Relaxed crystal structures

Ga2SbAs (R3m), relaxed in r2SCAN:
{"group": "R3m", "cell": {"a": 4.179, "c": 20.491}, "sites": [["Ga", "3a", 0, 0, 0], ["Sb", "3a", 0, 0, 0.1295], ["Ga", "3a", 0, 0, 0.5096], ["As", "3a", 0, 0, 0.6294]]}

Ga2SbAs (Pmc21), relaxed in r2SCAN:
{"group": "Pmc2_1", "cell": {"a": 4.161, "b": 7.209, "c": 6.854}, "sites": [["Ga", "2a", 0, 0.3188, 0.9905], ["Sb", "2a", 0, 0.3303, 0.3768], ["Ga", "2b", 0.5, 0.8464, 0.0156], ["As", "2b", 0.5, 0.8385, 0.3772]]}

Ga3SbAs2 (Cmc21), relaxed in r2SCAN:
{"group": "Cmc2_1", "cell": {"a": 4.107, "b": 21.357, "c": 6.763}, "sites": [["Ga", "4a", 0, 0.785, 0.995], ["Sb", "4a", 0, 0.7796, 0.3801], ["Ga", "4a", 0, 0.105, 0.0205], ["As", "4a", 0, 0.1055, 0.3875], ["Ga", "4a", 0, 0.446, 0.0166], ["As", "4a", 0, 0.446, 0.3883]]}

Ga5SbAs4 (Cmc21), relaxed in r2SCAN:
{"group": "Cmc2_1", "cell": {"a": 4.063, "b": 35.218, "c": 6.693}, "sites": [["Ga", "4a", 0, 0.2715, 0.994], ["Sb", "4a", 0, 0.2684, 0.3807], ["Ga", "4a", 0, 0.6615, 0.0186], ["As", "4a", 0, 0.6621, 0.3868], ["Ga", "4a", 0, 0.8695, 0.0161], ["As", "4a", 0, 0.8699, 0.3879], ["Ga", "4a", 0, 0.0647, 0.0153], ["As", "4a", 0, 0.0649, 0.3882], ["Ga", "4a", 0, 0.4672, 0.0153], ["As", "4a", 0, 0.4673, 0.3882]]}

BaHfSb2 (R-3m), relaxed in r2SCAN:
{"group": "R-3m", "cell": {"a": 4.361, "c": 23.513}, "sites": [["Ba", "3a", 0, 0, 0], ["Hf", "3b", 0, 0, 0.5], ["Sb", "6c", 0, 0, 0.2329]]}

Ga8SbAs7 (Pmn21), relaxed in r2SCAN:
{"group": "Pmn2_1", "cell": {"a": 4.038, "b": 27.997, "c": 6.654}, "sites": [["Ga", "2a", 0, 0.0277, 0.994], ["Sb", "2a", 0, 0.0231, 0.3816], ["Ga", "2a", 0, 0.1114, 0.5185], ["As", "2a", 0, 0.1111, 0.8873], ["Ga", "2a", 0, 0.8486, 0.5158], ["As", "2a", 0, 0.8487, 0.888], ["Ga", "2a", 0, 0.7663, 0.0144], ["As", "2a", 0, 0.7662, 0.3878], ["Ga", "2a", 0, 0.2746, 0.0142], ["As", "2a", 0, 0.2742, 0.3875], ["Ga", "2a", 0, 0.3566, 0.5143], ["As", "2a", 0, 0.357, 0.8874], ["Ga", "2a", 0, 0.6023, 0.5141], ["As", "2a", 0, 0.6029, 0.8872], ["Ga", "2a", 0, 0.5207, 0.0141], ["As", "2a", 0, 0.52, 0.3873]]}

CdSiSb2 (I-42d), relaxed in r2SCAN:
{"group": "I-42d", "cell": {"a": 6.356, "c": 12.009}, "sites": [["Cd", "4a", 0, 0, 0], ["Si", "4b", 0, 0, 0.5], ["Sb", "8d", 0.2793, 0.25, 0.125]]}

Ga8SbAs7 (C2), relaxed in r2SCAN:
{"group": "C2", "cell": {"a": 12.797, "b": 5.723, "c": 11.449, "beta": 116.55}, "sites": [["Sb", "2a", 0, 0, 0], ["As", "2b", 0, -0.0025, 0.5], ["As", "4c", 0.0003, 0.4987, 0.2543], ["As", "4c", 0.2523, 0.4998, 0.1286], ["As", "4c", 0.2478, 0.4978, 0.6214], ["Ga", "4c", 0.1303, 0.2652, 0.9339], ["Ga", "4c", 0.1303, 0.7375, 0.1977], ["Ga", "4c", 0.1238, 0.2449, 0.4372], ["Ga", "4c", 0.1238, 0.7477, 0.6854]]}

Ga8SbAs7 (Pmm2), relaxed in r2SCAN:
{"group": "Pmm2", "cell": {"a": 4.053, "b": 16.215, "c": 5.717}, "sites": [["Sb", "1a", 0, 0, 0], ["Ga", "1c", 0.5, 0, 0.2793], ["As", "2h", 0.5, 0.1304, 0.5004], ["Ga", "2g", 0, 0.1342, 0.7442], ["As", "2g", 0, 0.2552, 0.9989], ["Ga", "2h", 0.5, 0.2529, 0.2448], ["As", "2h", 0.5, 0.3764, 0.4978], ["Ga", "2g", 0, 0.3775, 0.7456], ["As", "1b", 0, 0.5, 0.9982], ["Ga", "1d", 0.5, 0.5, 0.2462]]}

Ga8SbAs7 (R3m), relaxed in r2SCAN:
{"group": "R3m", "cell": {"a": 4.051, "c": 79.458}, "sites": [["Ga", "3a", 0, 0, 0.3801], ["Ga", "3a", 0, 0, 0.0005], ["Sb", "3a", 0, 0, 0.0338], ["As", "3a", 0, 0, 0.4108], ["Ga", "3a", 0, 0, 0.7543], ["As", "3a", 0, 0, 0.7852], ["Ga", "3a", 0, 0, 0.1286], ["As", "3a", 0, 0, 0.1596], ["Ga", "3a", 0, 0, 0.503], ["As", "3a", 0, 0, 0.5339], ["Ga", "3a", 0, 0, 0.8774], ["As", "3a", 0, 0, 0.9083], ["Ga", "3a", 0, 0, 0.2517], ["As", "3a", 0, 0, 0.2827], ["Ga", "3a", 0, 0, 0.6261], ["As", "3a", 0, 0, 0.657]]}
